Relaxed structures from a DFT study of randomly placed B atoms on Si sites in NiSi2 (Fm-3m); 12.1 per 100 lattice sites, or 18% of the Si sites

They can include metastable forms, forms that only their symmetry keeps from distorting, and reference structures, such as a clean host or a free molecule. Many lattices were held, and may come from another functional. Learned potentials proposed many of the starting structures, and made any amorphous part.

A periodic cell (25 B, 69 Ni and 113 Si atoms), relaxed in PBEsol with the lattice free:
207
Lattice="5.279 -7.8442 7.8183 -10.6266 -7.8547 -2.5706 7.9833 -7.8195 -10.4438" pbc="T T T"
Si -1.294 -14.381 -11.671
Ni 2.691 -13.114 -10.415
Ni -2.648 -13.002 -10.414
Ni 5.279 -10.424 -10.4
Ni -0.044 -15.768 -10.316
B -1.4 -17.102 -9.18
Si -3.968 -14.401 -9.153
B -1.322 -11.72 -9.162
Si 6.675 -9.245 -9.166
B 3.96 -9.144 -9.171
Si -1.348 -14.349 -9.098
Si 1.281 -11.755 -9.11
B 6.499 -11.765 -9.067
Si 4.055 -11.718 -9.109
Si 1.36 -16.954 -9.009
Si 1.313 -14.372 -9.029
Si 3.935 -14.341 -8.961
Ni 7.979 -10.653 -7.987
Ni 5.33 -7.869 -7.969
Ni -2.617 -15.793 -7.887
Ni -2.636 -10.478 -7.874
Ni 2.71 -10.422 -7.855
Ni -0.038 -18.211 -7.799
Ni -5.303 -13.099 -7.804
Ni -0.034 -13.046 -7.806
Ni 5.312 -13.044 -7.767
Ni 2.594 -15.497 -7.538
B 1.375 -19.567 -6.589
Si 6.759 -9.214 -6.606
Si 4.052 -9.128 -6.597
Si 4.02 -6.542 -6.61
Si 3.893 -19.591 -6.546
Si -1.407 -16.994 -6.464
Si 3.96 -16.956 -6.456
Si -3.94 -14.55 -6.513
Si -1.262 -14.426 -6.491
B 4.087 -14.317 -6.515
Si -3.956 -11.81 -6.496
Si -1.358 -11.795 -6.518
Si 1.346 -11.822 -6.478
Si 3.99 -11.79 -6.48
Si 6.675 -11.76 -6.534
Si -6.671 -11.748 -6.501
Si 9.304 -11.676 -6.541
Si -1.305 -9.185 -6.526
Si 1.355 -9.185 -6.497
Si 1.222 -16.903 -6.415
B 1.125 -14.437 -6.352
Si 6.582 -14.337 -6.441
Ni 2.656 -13.204 -5.344
Ni 2.62 -18.282 -5.249
Ni 5.265 -15.692 -5.203
Ni -5.336 -10.495 -5.201
Ni 0.04 -10.527 -5.152
Ni 5.395 -10.399 -5.198
Ni -2.671 -7.87 -5.21
Ni 2.699 -7.83 -5.201
Ni -2.665 -13.174 -5.144
Ni 7.952 -13.002 -5.078
Ni -0.156 -15.73 -5.016
Si 1.279 -19.622 -4.062
Si 3.988 -14.391 -3.951
Si 1.317 -14.333 -4.001
Si 6.637 -19.586 -3.904
Si 3.935 -19.516 -3.876
Si 1.391 -16.985 -3.856
B 3.919 -17.018 -3.939
Si 6.576 -16.976 -3.906
B 12.134 -14.455 -3.888
B 9.214 -14.394 -3.873
Si 6.61 -14.314 -3.867
B 1.308 -11.919 -3.912
Si -1.301 -11.824 -3.868
Si 3.912 -11.802 -3.942
Si 9.341 -11.698 -3.897
Si -9.237 -9.16 -3.912
Si -6.617 -9.197 -3.89
Si -3.995 -9.177 -3.878
Si -1.339 -9.207 -3.858
Si 1.332 -9.169 -3.895
Si 4.046 -9.18 -3.892
B 6.729 -9.148 -3.909
Si -4.019 -6.521 -3.883
Si -1.321 -6.521 -3.917
Si 1.357 -6.52 -3.873
Si 4.034 -6.535 -3.855
Si 1.34 -3.853 -3.93
Si 9.288 -16.891 -3.832
Si -4.053 -11.79 -3.838
B -6.595 -11.748 -3.844
B -1.467 -16.87 -3.701
Si -4.029 -14.388 -3.713
Si 6.673 -11.569 -3.717
Si -1.479 -14.564 -3.597
Ni 10.773 -13.152 -2.96
Ni -0.006 -18.228 -2.66
Ni 2.584 -10.572 -2.677
Ni 5.253 -18.284 -2.611
Ni 2.714 -15.714 -2.64
Ni 7.948 -15.645 -2.614
Ni 0.009 -13.135 -2.602
Ni -7.906 -10.504 -2.595
Ni -10.549 -7.911 -2.553
Ni 5.409 -7.928 -2.553
Ni -2.678 -5.24 -2.598
Ni -5.355 -12.975 -2.518
Ni 5.272 -12.91 -2.527
Ni -2.703 -10.543 -2.515
Ni -5.276 -7.806 -2.538
Ni -0.024 -7.819 -2.541
Ni 2.678 -5.141 -2.546
Ni 8 -10.298 -2.441
Ni -2.943 -15.479 -2.051
Si 9.378 -14.355 -1.536
Si 11.969 -14.362 -1.461
B 1.372 -16.99 -1.396
Si 3.924 -17.047 -1.352
Si -1.343 -16.922 -1.44
Si 1.347 -14.462 -1.358
Si 1.305 -11.796 -1.358
B 6.67 -11.715 -1.372
Si 9.362 -11.749 -1.418
Si 3.951 -9.28 -1.369
Si 1.308 -19.527 -1.335
Si 6.673 -16.967 -1.325
B -4.355 -14.257 -1.264
B -1.245 -14.349 -1.328
Si 3.98 -14.306 -1.331
Si 6.606 -14.288 -1.324
B -4.065 -11.789 -1.252
B 3.916 -11.752 -1.325
Si -6.633 -9.16 -1.252
Si 1.303 -9.22 -1.291
B -3.987 -6.481 -1.309
Si 4.014 -6.471 -1.291
Si -3.992 -3.999 -1.265
Si -1.378 -11.91 -1.216
Si -6.671 -11.751 -1.245
Si -9.277 -9.312 -1.189
Si -3.986 -9.157 -1.245
Si -1.4 -9.146 -1.24
Si -6.638 -6.583 -1.225
Si -1.383 -6.467 -1.219
Si 1.29 -6.45 -1.233
Si 1.328 -3.865 -1.23
Si -1.343 -3.85 -1.249
Si 6.784 -9.095 -1.031
Ni -2.822 -13.303 -0.306
Ni 5.305 -10.59 -0.19
Ni 0.019 -15.72 -0.134
Ni 8.023 -13.025 -0.141
Ni 5.303 -15.688 -0.004
Ni 2.649 -13.03 -0.031
Ni 2.66 -7.856 -0.018
Ni -5.283 -10.486 0.06
Ni -0.094 -10.528 0.062
Ni -2.748 -7.739 0.052
Ni -0.02 -5.03 0.157
Si -1.369 -14.312 1.101
Si -3.879 -11.893 1.141
Si 6.651 -11.716 1.139
Si -1.34 -16.982 1.232
Si 1.285 -17.026 1.209
B -1.484 -11.861 1.166
Si 3.985 -11.735 1.225
Si 9.307 -11.711 1.246
B 6.44 -9.268 1.217
Si 4.116 -9.201 1.241
Si -4.043 -14.398 1.254
Si 1.285 -14.386 1.251
Si 3.953 -14.382 1.294
Si 6.685 -14.34 1.253
Si 1.349 -11.716 1.32
Si -1.355 -9.134 1.335
Si 1.302 -9.127 1.339
Si 4.01 -6.511 1.321
Si 1.318 -6.443 1.342
B 1.477 -3.878 1.274
Si -4.065 -9.07 1.416
Si -1.335 -6.415 1.351
Si -6.657 -11.754 1.45
Ni -0.094 -13.021 2.494
Ni -2.685 -10.533 2.528
Ni 7.901 -10.388 2.463
Ni 5.319 -7.882 2.525
Ni -2.64 -15.663 2.574
Ni 5.33 -13.051 2.57
Ni 2.649 -5.198 2.633
Ni -5.4 -13.138 2.678
Ni 2.747 -10.347 2.654
Ni 0 -7.792 2.678
Si 6.589 -9.135 3.823
Si -4.056 -14.404 3.928
Si -1.344 -14.363 3.9
Si -1.371 -11.767 3.881
Si 1.311 -11.729 3.865
Si 3.974 -11.738 3.918
Si -1.369 -9.171 3.907
Si 3.966 -6.658 3.94
Si 1.459 -9.065 4.006
B 3.923 -9.005 3.967
Si 1.305 -6.454 4.064
Ni 0.012 -10.441 5.224
Ni 5.228 -10.358 5.166
Ni -2.697 -13.078 5.252
Ni 2.637 -7.669 5.413
Si 3.943 -9.068 6.503

A periodic cell (25 B, 69 Ni and 113 Si atoms), relaxed in PBEsol with the lattice free:
207
Lattice="7.7581 7.8653 -5.2428 -10.5098 7.9761 -2.703 0.0131 7.8625 13.1224" pbc="T T T"
Si -4.101 14.589 -6.644
Si -1.39 14.594 -6.645
Ni -2.708 13.349 -5.347
Ni -0.258 10.484 -5.188
Ni -5.187 10.731 -4.897
B -3.859 12.158 -4.243
B -6.847 12.225 -4.092
B -3.712 9.198 -4.048
Si -1.62 11.84 -3.977
Si 1.182 11.837 -3.965
Si 1.194 14.466 -3.963
Si 3.709 6.604 -3.893
Si 1.034 9.135 -3.923
Si 3.764 9.153 -3.947
Si 4.019 11.936 -3.876
Si -4.201 14.388 -3.871
Si -1.49 14.59 -3.91
Si -1.52 17.115 -3.889
Si 6.438 9.283 -3.803
B -1.874 9.56 -3.798
Ni -5.255 12.696 -2.863
Ni -3.282 10.871 -2.803
Ni -0.496 7.584 -2.671
Ni -5.244 8.032 -2.729
Ni 2.499 10.524 -2.654
Ni -7.909 10.727 -2.738
Ni -0.211 13.14 -2.653
Ni 5.08 7.791 -2.529
Ni -2.994 15.726 -2.444
Ni 2.393 5.586 -2.345
Si -1.552 9.414 -1.75
B -4.204 14.047 -1.588
Si -3.832 4.037 -1.366
Si -3.865 6.696 -1.397
Si 1.066 8.959 -1.434
Si -6.572 9.345 -1.367
Si -3.993 9.316 -1.357
Si -1.727 11.907 -1.37
Si 3.921 11.856 -1.408
Si 1.205 14.526 -1.372
B -4.04 17.292 -1.414
Si -6.5 6.659 -1.345
Si 3.769 9.178 -1.31
Si -9.191 9.375 -1.334
Si 1.141 11.803 -1.345
Si -6.601 11.863 -1.291
B -4.032 12.185 -1.263
Si -1.421 14.566 -1.31
Si -1.484 17.12 -1.317
Si -1.323 4.077 -1.221
Si 1.224 4.126 -1.178
B 0.796 6.574 -1.24
Si 6.434 9.128 -1.183
B 4.016 6.125 -1.135
B -1.072 6.603 -0.93
Ni -5.056 15.627 -0.42
Ni 2.478 7.63 -0.211
Ni -2.502 8.05 -0.199
Ni -0.276 10.411 -0.117
Ni 2.558 13.163 -0.096
Ni -2.899 13.423 -0.051
Ni -0.024 15.937 -0.102
Ni -2.751 18.409 -0.066
Ni -0.004 0.1 0.011
Ni -5.154 5.324 -0.017
Ni -7.845 8.014 -0.021
Ni -5.222 10.642 -0.011
Ni 5.185 10.555 -0.032
Ni -7.853 13.223 0.018
Ni -2.606 2.651 0.054
Ni -0.223 5.261 0.31
B -1.409 6.899 0.943
Si 4.009 6.382 1.052
Si -4.026 16.989 1.076
Si -3.735 6.684 1.216
Si 0.998 9.005 1.207
Si 3.942 9.043 1.183
Si -3.86 9.258 1.2
Si 1.165 11.765 1.176
Si -3.947 11.949 1.248
Si -1.452 11.921 1.174
Si -6.372 14.529 1.182
Si 1.246 14.529 1.22
Si -1.412 14.599 1.246
B -1.364 17.156 1.178
Si 1.324 6.495 1.348
B -1.28 8.904 1.329
Si 3.794 11.775 1.269
Si -6.609 11.906 1.314
B -9.244 12.023 1.35
Si 3.88 14.455 1.292
B -4.038 14.608 1.303
Si 1.186 17.11 1.32
Si -1.433 19.635 1.261
B -1.313 3.807 1.392
Si 1.25 3.965 1.443
Si -6.538 9.313 1.374
Si 6.455 11.77 1.352
Ni -2.185 5.505 2.419
Ni 2.45 10.331 2.476
Ni -2.576 10.491 2.544
Ni -0.102 13.209 2.49
Ni -2.68 15.878 2.459
Ni -0.268 7.545 2.566
Ni -5.216 7.926 2.562
Ni -7.967 10.599 2.569
Ni 5.09 13.106 2.617
Ni -5.19 13.235 2.628
Ni -0.11 18.365 2.593
Ni -2.759 21.062 2.602
Ni 2.496 15.805 2.655
Ni 0.018 2.69 2.783
B -1.362 14.592 3.724
Si -3.758 6.561 3.809
Si 1.219 8.972 3.85
Si 3.896 9.029 3.759
Si -1.314 9.089 3.795
B -6.509 9.298 3.82
Si 1.221 11.808 3.834
Si -9.232 12 3.81
Si -4.008 17.147 3.803
Si -1.41 17.065 3.829
B 1.222 17.135 3.849
Si -3.948 9.195 3.899
Si -6.56 11.796 3.878
Si -1.281 11.827 3.862
Si 3.724 11.763 3.898
Si 6.451 11.775 3.925
Si -3.866 11.873 3.894
Si 6.45 14.399 3.854
Si -6.598 14.495 3.916
Si -3.789 14.537 3.854
Si 1.14 14.468 3.933
Si -6.587 17.09 3.918
Si -4.141 19.721 3.873
Si -1.419 19.719 3.904
Si -1.184 4.16 3.962
Si 1.207 6.444 4.004
Si 3.75 14.409 3.969
B -1.282 6.504 4.142
Ni 5.094 10.407 5.132
Ni -0.093 15.832 5.075
Ni -2.566 7.831 5.21
Ni 0.058 10.425 5.173
Ni -5.249 10.509 5.173
Ni -7.87 13.146 5.202
Ni -2.446 13.262 5.172
Ni -2.799 18.449 5.25
Ni 2.517 18.404 5.237
Ni -0.045 21.042 5.211
Ni 2.615 7.773 5.265
Ni 2.321 13.096 5.341
Ni 5.132 15.72 5.253
Ni -5.171 15.834 5.282
Ni -0.087 5.456 5.491
B 1.182 14.643 6.322
Si -9.21 14.477 6.399
B -1.449 6.61 6.513
Si -1.28 9.111 6.498
Si -3.913 9.21 6.518
Si -1.146 11.815 6.455
Si 3.738 11.763 6.515
Si -6.528 11.854 6.523
Si -3.851 11.884 6.459
Si -6.535 14.476 6.512
Si 1.158 17.045 6.46
Si -1.391 17.093 6.452
Si -1.415 19.761 6.531
B 1.436 6.434 6.613
Si 1.358 9.205 6.558
B 1.363 11.548 6.553
Si 3.713 14.396 6.576
Si 6.413 14.421 6.619
Si -3.77 14.531 6.56
Si -1.126 14.495 6.608
Si 3.812 17.07 6.587
Si -6.478 17.21 6.623
Si 1.202 19.689 6.607
Si -4.06 19.802 6.623
Si -3.935 17.147 6.826
Ni 0.353 13.081 7.545
Ni 0.024 7.717 7.693
Ni -2.554 10.562 7.829
Ni -5.156 13.181 7.836
Ni 2.388 15.727 7.796
Ni -7.906 15.81 7.783
Ni 5.044 13.052 7.948
Ni 2.659 10.478 7.999
Ni -2.387 15.804 8.04
B -1.083 14.237 8.849
Si -1.194 12.034 9.04
Si -1.284 9.169 9.136
Si -6.519 11.783 9.121
Si -9.189 14.518 9.144
Si -6.518 14.516 9.113
Si 1.248 9.129 9.16
Si -3.957 9.24 9.166
Si -3.825 11.917 9.208
Si 1.37 11.909 9.185
Si 1.095 14.448 9.211
Si -3.851 14.587 9.182
Si -6.628 17.159 9.161
Si 3.838 11.845 9.555
Ni -0.015 10.626 10.459
Ni -2.369 13.384 10.459
Si -1.31 9.257 11.783
Si 1.315 9.273 11.777

A periodic cell (25 B, 69 Ni and 113 Si atoms), relaxed in PBEsol with the lattice free:
207
Lattice="-2.6145 -13.0865 0.0223 -10.477 2.6344 -7.897 5.2373 -2.5967 -13.1471" pbc="T T T"
Si -6.535 -11.608 -19.734
B -6.558 -9.137 -19.735
Si -6.592 -6.636 -19.682
Si -6.543 -3.96 -19.696
Si -3.931 -1.242 -19.663
Ni -5.25 -13.003 -18.386
Ni -7.822 -10.341 -18.384
Ni -5.266 -7.897 -18.424
Ni -5.168 -2.626 -18.368
B -6.53 -6.617 -17.185
Si -9.159 -11.74 -17.081
Si -3.912 -9.185 -17.081
Si -6.585 -4.041 -17.114
Si -3.955 -4.001 -17.051
Si -1.325 -3.969 -17.068
Si -6.499 -1.326 -17.113
Si -1.418 -1.275 -17.086
B -3.889 -1.248 -17.13
Si -6.531 -11.718 -17.039
Si -3.932 -11.716 -17.014
Si -6.567 -8.988 -17.015
Si -3.97 -6.605 -17.048
B -1.396 -6.572 -16.894
Ni -7.89 -2.685 -15.873
Ni -2.704 -2.588 -15.799
Ni -5.199 -0.02 -15.817
Ni -2.624 -13.07 -15.725
Ni -5.222 -10.345 -15.657
Ni -2.689 -7.92 -15.673
Ni -7.843 -7.657 -15.672
Ni -5.377 -5.38 -15.743
Ni -0.026 -5.252 -15.742
Si 1.373 -9.306 -14.455
Si -1.309 -9.226 -14.453
Si -1.308 -6.603 -14.497
Si -4.002 -3.98 -14.471
Si -6.586 -1.323 -14.51
Si -1.304 -14.341 -14.353
Si -9.147 -11.756 -14.373
Si -6.553 -11.762 -14.418
Si -1.288 -11.707 -14.436
B 1.381 -11.748 -14.422
Si -9.097 -9.076 -14.399
Si -4.019 -6.666 -14.374
Si 1.339 -6.586 -14.446
Si -6.699 -3.992 -14.425
Si -1.323 -3.884 -14.434
Si 1.301 -3.922 -14.359
Si -3.979 -1.332 -14.395
Si -1.322 -1.326 -14.425
Si -3.956 -11.707 -14.327
Si -6.493 -9.064 -14.331
B -4.036 -9.056 -14.296
Si -6.71 -6.474 -14.148
Ni 2.731 -10.526 -13.201
Ni 0.097 -7.969 -13.153
Ni -5.271 -13.116 -13.093
Ni 0.052 -12.923 -13.114
Ni -2.716 -10.384 -13.076
Ni -8.379 -5.27 -13.076
Ni -2.601 -5.236 -13.137
Ni -5.342 -2.667 -13.127
Ni -7.89 0.03 -13.141
Ni -7.863 -10.498 -13.023
Ni 2.539 -5.232 -13.01
Ni 0.037 -2.629 -13.021
Ni -5.325 -7.76 -12.899
B -3.994 -11.83 -11.855
B 1.45 -9.228 -11.891
Si -9.106 -8.977 -11.855
Si -1.244 -6.578 -11.88
B -6.937 -6.391 -11.918
Si -6.808 -4.087 -11.886
Si -9.276 -1.406 -11.899
B -4.003 -1.372 -11.914
Si -1.292 -14.317 -11.784
Si 1.306 -14.324 -11.807
B -9.119 -11.883 -11.827
Si -6.401 -11.751 -11.765
Si -1.334 -11.664 -11.789
Si 1.412 -11.605 -11.847
Si -1.274 -9.119 -11.752
Si -3.975 -3.871 -11.825
Si 3.935 -3.926 -11.818
B -9.108 -3.696 -11.803
Si -6.473 -1.19 -11.844
Si -1.341 -1.198 -11.786
Si -3.879 -9.07 -11.735
B -8.817 -6.696 -11.677
Si 1.314 -6.632 -11.7
Si -3.844 -6.531 -11.713
Si -1.205 -3.977 -11.734
B 1.247 -4.001 -11.732
Si -6.481 -9.236 -11.649
Ni -10.238 -5.222 -10.843
Ni -10.408 -10.433 -10.654
Ni -5.365 -5.303 -10.562
Ni 2.578 -2.652 -10.553
Ni -7.84 -2.56 -10.551
Ni -5.116 0.027 -10.596
Ni -2.646 -12.954 -10.477
Ni 0.106 -10.313 -10.497
Ni 2.64 -7.984 -10.495
Ni -7.701 -7.849 -10.475
Ni -2.653 -2.557 -10.542
Ni -5.064 -10.482 -10.438
Ni -2.357 -7.74 -10.291
Ni -0.054 -5.458 -10.332
Si -9.107 -11.74 -9.344
Si -11.778 -9.13 -9.271
B 1.453 -6.608 -9.303
Si -9.121 -6.508 -9.341
Si 1.286 -4.005 -9.295
Si -9.14 -3.933 -9.327
Si -4.04 -3.856 -9.258
Si -6.521 -1.244 -9.253
Si -9.156 1.351 -9.275
Si -6.466 -11.699 -9.151
Si -1.243 -11.609 -9.211
B -1.324 -9.246 -9.198
Si -9.082 -9.129 -9.233
B -6.486 -9.134 -9.221
Si -3.909 -6.532 -9.159
Si -1.356 -3.963 -9.186
Si -9.178 -1.261 -9.23
Si 1.308 -1.268 -9.202
Si -3.898 -1.212 -9.166
Si -1.358 -1.204 -9.155
Si 1.349 -11.663 -9.147
Si -3.787 -9.118 -9.145
Si 1.313 -9.02 -9.068
Si -6.474 -6.673 -9.109
B -1.605 -6.191 -9.061
Si -6.555 -3.896 -9.149
Si -3.86 -11.71 -9.003
Ni -0.28 -7.552 -8.481
Ni -10.493 -7.766 -7.963
Ni -7.796 -10.428 -7.944
Ni -7.827 -5.223 -7.892
Ni -10.455 -2.649 -7.902
Ni -0.03 -2.602 -7.896
Ni -5.277 -2.547 -7.857
Ni -7.833 0.068 -7.903
Ni 0.017 -13.019 -7.835
Ni -2.485 -10.334 -7.829
Ni -5.164 -7.981 -7.803
Ni -2.788 -5.072 -7.821
Ni -2.622 0.203 -7.669
Si 1.157 -6.695 -6.878
B -3.721 -11.492 -6.766
Si -1.058 -8.988 -6.817
B 1.197 -8.945 -6.828
Si -1.393 -6.514 -6.776
B -6.578 -3.89 -6.666
B -6.714 -11.738 -6.596
Si -6.367 -9.385 -6.582
Si -9.155 -9.135 -6.631
Si -9.193 -6.562 -6.584
Si -6.541 -6.514 -6.565
Si -9.117 -3.965 -6.555
Si 1.31 -3.966 -6.624
Si -9.105 -1.353 -6.555
Si -6.451 1.363 -6.602
Si -1.268 -11.632 -6.499
B -3.995 -9.486 -6.545
Si -4.047 -6.462 -6.522
Si -1.326 -3.896 -6.458
Si -4.061 -3.812 -6.468
Si -6.586 -1.353 -6.521
Si -3.911 -1.234 -6.518
Si -1.317 -1.238 -6.513
Si 1.249 -1.215 -6.549
Ni -2.692 -7.926 -5.47
Ni -5.108 -10.896 -5.432
Ni 0.011 -5.357 -5.355
Ni -2.76 -12.807 -5.259
Ni 0.248 -10.128 -5.295
Ni -7.777 -7.933 -5.28
Ni -5.462 -5.033 -5.2
Ni -7.753 -2.802 -5.188
Ni -5.261 0.034 -5.238
Ni -2.549 -2.611 -5.126
Si -3.941 -9.362 -4.213
Si -1.296 -6.559 -4.054
B -1.237 -4.019 -4.058
Si -1.243 -11.634 -4.013
Si -6.465 -9.294 -4.013
Si -1.339 -9.092 -4.037
Si -3.937 -6.553 -4.017
Si 1.277 -1.252 -3.999
Si -6.495 -11.798 -3.942
Si -6.557 -6.508 -3.894
Si -3.94 -3.927 -3.916
Si -3.935 -1.295 -3.877
Si -1.294 -1.128 -3.925
B -3.999 -11.788 -3.796
Ni -2.668 -10.423 -2.705
Ni -5.13 -7.986 -2.7
Ni -2.549 -5.254 -2.711
Ni -0.079 -2.653 -2.719
Ni -2.627 0.055 -2.543
Si -1.282 -9.138 -1.451
Si -1.214 -6.605 -1.42
Si -3.921 -11.619 -1.349
Si -1.336 -3.933 -1.321
Si -1.348 -1.337 -1.278
Ni -2.62 -13.05 -0.003

A periodic cell (69 Ni and 138 Si atoms), relaxed in PBEsol with the lattice free:
207
Lattice="5.3907 -8.0825 8.0749 -10.7936 -8.0975 -2.6984 8.0846 -8.0901 -10.7731" pbc="T T T"
Si -1.36 -14.838 -12.125
Ni -0.012 -16.185 -10.778
Ni -2.707 -13.489 -10.777
Ni 2.687 -13.486 -10.776
Ni 5.386 -10.788 -10.775
Si -1.362 -17.534 -9.433
Si 1.337 -17.531 -9.432
Si -4.057 -14.838 -9.432
Si -1.358 -14.836 -9.432
Si 1.337 -14.835 -9.431
Si 4.036 -14.833 -9.43
Si -1.358 -12.14 -9.43
Si 1.341 -12.138 -9.43
Si 4.036 -12.137 -9.43
Si 4.04 -9.44 -9.428
Si 6.734 -9.439 -9.428
Ni -0.013 -18.88 -8.087
Ni -2.708 -16.185 -8.086
Ni 2.686 -16.182 -8.085
Ni -5.404 -13.49 -8.085
Ni -0.009 -13.487 -8.084
Ni 5.384 -13.484 -8.083
Ni -2.705 -10.792 -8.083
Ni 2.689 -10.789 -8.082
Ni 8.083 -10.785 -8.082
Ni 5.388 -8.09 -8.081
Si 1.336 -20.226 -6.741
Si -1.359 -17.532 -6.74
Si 1.336 -17.531 -6.74
Si 4.035 -17.528 -6.739
Si -4.055 -14.836 -6.739
Si -1.359 -14.836 -6.739
Si 1.34 -14.834 -6.738
Si 4.035 -14.833 -6.738
Si 6.734 -14.83 -6.737
Si -6.75 -12.142 -6.739
Si -4.055 -12.141 -6.738
Si -1.356 -12.138 -6.738
Si 1.339 -12.138 -6.737
Si 4.038 -12.135 -6.736
Si 6.733 -12.134 -6.736
Si 9.432 -12.132 -6.736
Si -4.051 -9.444 -6.737
Si -1.356 -9.443 -6.736
Si 1.343 -9.44 -6.736
Si 4.038 -9.439 -6.736
Si 6.737 -9.437 -6.735
Si 4.042 -6.742 -6.734
Ni 2.685 -18.877 -5.394
Ni -0.011 -16.182 -5.393
Ni 5.384 -16.179 -5.392
Ni -2.706 -13.487 -5.392
Ni 2.688 -13.484 -5.391
Ni 8.082 -13.481 -5.39
Ni -5.402 -10.792 -5.391
Ni -0.007 -10.789 -5.39
Ni 5.387 -10.786 -5.389
Ni -2.703 -8.094 -5.39
Ni 2.691 -8.091 -5.389
Si 1.335 -20.226 -4.049
Si 4.034 -20.224 -4.048
Si 6.729 -20.223 -4.048
Si -1.361 -17.531 -4.048
Si 1.339 -17.529 -4.047
Si 4.034 -17.528 -4.047
Si 6.733 -17.526 -4.046
Si 9.428 -17.524 -4.046
Si -4.056 -14.836 -4.047
Si -1.357 -14.834 -4.046
Si 1.338 -14.833 -4.046
Si 4.037 -14.831 -4.045
Si 6.732 -14.83 -4.045
Si 9.431 -14.827 -4.045
Si 12.126 -14.826 -4.044
Si -6.752 -12.141 -4.047
Si -4.052 -12.139 -4.046
Si -1.357 -12.138 -4.045
Si 1.342 -12.136 -4.044
Si 4.037 -12.135 -4.044
Si 6.736 -12.132 -4.043
Si 9.431 -12.131 -4.044
Si -9.447 -9.446 -4.046
Si -6.748 -9.444 -4.045
Si -4.053 -9.443 -4.044
Si -1.354 -9.441 -4.044
Si 1.341 -9.44 -4.043
Si 4.04 -9.437 -4.043
Si 6.736 -9.436 -4.042
Si -4.049 -6.745 -4.043
Si -1.354 -6.744 -4.043
Si 1.345 -6.742 -4.042
Si 4.04 -6.741 -4.042
Si 1.344 -4.046 -4.041
Ni -0.012 -18.877 -2.702
Ni 5.383 -18.874 -2.7
Ni -2.707 -16.182 -2.701
Ni 2.687 -16.179 -2.699
Ni 8.081 -16.176 -2.699
Ni -5.403 -13.487 -2.7
Ni -0.009 -13.484 -2.699
Ni 5.386 -13.481 -2.698
Ni 10.78 -13.478 -2.697
Ni -8.098 -10.792 -2.699
Ni -2.704 -10.789 -2.698
Ni 2.69 -10.786 -2.697
Ni 8.084 -10.783 -2.696
Ni -5.4 -8.094 -2.697
Ni -0.006 -8.091 -2.697
Ni 5.389 -8.087 -2.696
Ni -2.701 -5.396 -2.696
Ni 2.693 -5.393 -2.695
Si 1.338 -20.224 -1.356
Si -1.358 -17.529 -1.355
Si 1.337 -17.528 -1.355
Si 4.036 -17.526 -1.354
Si 6.731 -17.525 -1.354
Si -4.054 -14.834 -1.354
Si -1.359 -14.833 -1.354
Si 1.341 -14.831 -1.353
Si 4.036 -14.83 -1.353
Si 6.735 -14.828 -1.352
Si 9.43 -14.827 -1.352
Si 12.129 -14.824 -1.351
Si -6.749 -12.139 -1.353
Si -4.054 -12.138 -1.353
Si -1.355 -12.136 -1.352
Si 1.34 -12.135 -1.352
Si 4.039 -12.133 -1.351
Si 6.734 -12.132 -1.351
Si 9.434 -12.129 -1.351
Si -9.445 -9.444 -1.353
Si -6.75 -9.443 -1.353
Si -4.051 -9.441 -1.352
Si -1.356 -9.44 -1.351
Si 1.344 -9.438 -1.351
Si 4.039 -9.436 -1.35
Si -6.746 -6.746 -1.351
Si -4.051 -6.745 -1.351
Si 6.738 -9.434 -1.35
Si -1.352 -6.743 -1.35
Si 1.343 -6.741 -1.35
Si 4.042 -6.739 -1.349
Si -4.047 -4.048 -1.349
Si -1.352 -4.047 -1.349
Si 1.347 -4.045 -1.348
Ni -0.01 -16.179 -0.008
Ni 5.385 -16.176 -0.007
Ni -2.705 -13.484 -0.007
Ni 2.689 -13.481 -0.006
Ni 8.083 -13.478 -0.005
Ni -5.401 -10.789 -0.006
Ni -0.007 -10.786 -0.005
Ni 5.388 -10.783 -0.004
Ni -2.702 -8.091 -0.004
Ni 2.692 -8.088 -0.003
Ni -0.004 -5.393 -0.002
Ni 0 0 0
Si -1.36 -17.528 1.337
Si -4.055 -14.833 1.338
Si -1.356 -14.831 1.339
Si 1.339 -14.83 1.339
Si 4.038 -14.828 1.34
Si 6.733 -14.827 1.34
Si -6.751 -12.138 1.339
Si -4.052 -12.136 1.34
Si -1.357 -12.135 1.34
Si 1.343 -12.133 1.34
Si 4.038 -12.132 1.341
Si 6.737 -12.13 1.341
Si 9.432 -12.129 1.342
Si -4.052 -9.44 1.341
Si -1.353 -9.438 1.341
Si 1.342 -9.437 1.342
Si 4.041 -9.434 1.342
Si 6.736 -9.434 1.342
Si -1.354 -6.742 1.343
Si 1.345 -6.74 1.343
Si 4.041 -6.739 1.343
Si -1.35 -4.045 1.344
Si 1.345 -4.044 1.344
Ni -2.706 -16.179 2.684
Ni -5.402 -13.485 2.685
Ni -0.008 -13.481 2.686
Ni 5.387 -13.478 2.687
Ni -2.703 -10.786 2.687
Ni 2.691 -10.783 2.688
Ni 8.085 -10.78 2.689
Ni -0.005 -8.088 2.689
Ni 5.39 -8.085 2.689
Ni 2.694 -5.39 2.69
Si -4.053 -14.831 4.031
Si -1.358 -14.83 4.031
Si -4.053 -12.135 4.032
Si -1.354 -12.133 4.033
Si 1.341 -12.132 4.033
Si 4.04 -12.13 4.033
Si -1.355 -9.437 4.034
Si 1.345 -9.435 4.034
Si 4.04 -9.434 4.034
Si 6.739 -9.432 4.035
Si 1.344 -6.739 4.036
Si 4.043 -6.737 4.036
Ni -2.704 -13.482 5.378
Ni -0.006 -10.784 5.38
Ni 5.389 -10.78 5.381
Ni 2.693 -8.085 5.382
Si 4.042 -9.432 6.727
